Relaxed structures: In0.0625Al0.5Ga0.4375As/AlAs on GaAs(001)

Each layer is strained to the substrate's lattice, and an alloy is one quasirandom cell.

A superlattice of the two layers (Al36As48Ga10In2), relaxed in r2SCAN:
96
Lattice="7.9917 0 0 0 7.9917 0 0 0 34.1902" pbc="T T T"
In 0.002 0 0.727
Ga 0 3.998 0.727
Ga 3.996 3.997 0.734
Al 3.996 7.989 0.738
As 2.093 0 2.247
As 5.902 0.003 2.244
As 1.996 3.995 2.162
As 5.996 3.992 2.161
Al 2.011 2.014 3.611
Al 5.982 2.013 3.617
Al 2.011 5.976 3.607
Ga 5.983 5.975 3.609
As 0.001 1.996 5.018
As 3.995 2.008 5.04
As 0.003 5.996 5.018
As 3.994 5.984 5.038
Al 0 -0.001 6.449
Al 3.997 3.998 6.44
Ga 7.99 3.998 6.444
Al 3.997 7.99 6.449
As 2.013 3.993 7.848
As 5.98 3.995 7.849
As 1.999 0.001 7.87
As 5.994 0 7.87
Al 2.015 2.012 9.277
Ga 5.982 2.012 9.28
Ga 2.013 5.977 9.275
Ga 5.981 5.979 9.277
As 0.004 2.088 10.647
As 0.001 5.912 10.65
As 3.996 1.993 10.727
As 3.997 5.998 10.725
Ga 3.997 3.998 12.146
Ga 7.989 4 12.147
In 0.001 0.004 12.171
Al 3.999 7.991 12.161
As 1.998 3.996 13.578
As 5.992 3.993 13.58
As 2.102 0.001 13.677
As 5.895 0.002 13.677
Al 2.015 2.02 15.035
Al 5.976 2.018 15.041
Al 2.014 5.972 15.031
Ga 5.974 5.97 15.038
As 0.001 2.004 16.434
As 0.002 5.989 16.436
As 3.994 2.022 16.474
As 3.989 5.97 16.476
Al 3.996 0.001 17.863
Al 7.989 0.001 17.852
Al 3.996 3.996 17.905
Al 7.99 3.996 17.863
As 5.996 0 19.279
As 1.986 3.997 19.296
As 6.004 3.996 19.298
As 1.994 7.991 19.278
Al 1.993 1.994 20.704
Al 5.996 1.994 20.705
Al 1.993 5.998 20.705
Al 5.996 5.998 20.705
As 3.995 1.997 22.119
As 7.991 1.996 22.124
As 3.995 5.995 22.119
As 7.991 5.996 22.125
Al 3.995 0 23.538
Al 7.991 0 23.539
Al -0.001 3.996 23.539
Al 3.995 3.996 23.538
As 1.995 0 24.953
As 5.995 0 24.953
As 1.997 3.996 24.958
As 5.994 3.996 24.958
Al 1.994 1.994 26.373
Al 5.997 1.994 26.373
Al 1.994 5.997 26.373
Al 5.997 5.997 26.373
As -0.001 1.994 27.798
As 3.995 1.987 27.782
As 0 5.997 27.798
As 3.995 6.005 27.782
Al 0 0 29.225
Al 3.996 0 29.217
Al 0 3.995 29.213
Al 3.996 3.996 29.173
As 2.001 0 30.646
As 5.99 0 30.646
As 2.02 3.995 30.603
As 5.972 3.996 30.603
Al 2.02 2.019 32.043
Al 5.973 2.018 32.042
Al 2.02 5.973 32.042
Al 5.972 5.973 32.042
As 0 2.094 33.402
As 0 5.899 33.401
As 3.998 1.995 33.498
As 3.996 5.996 33.496
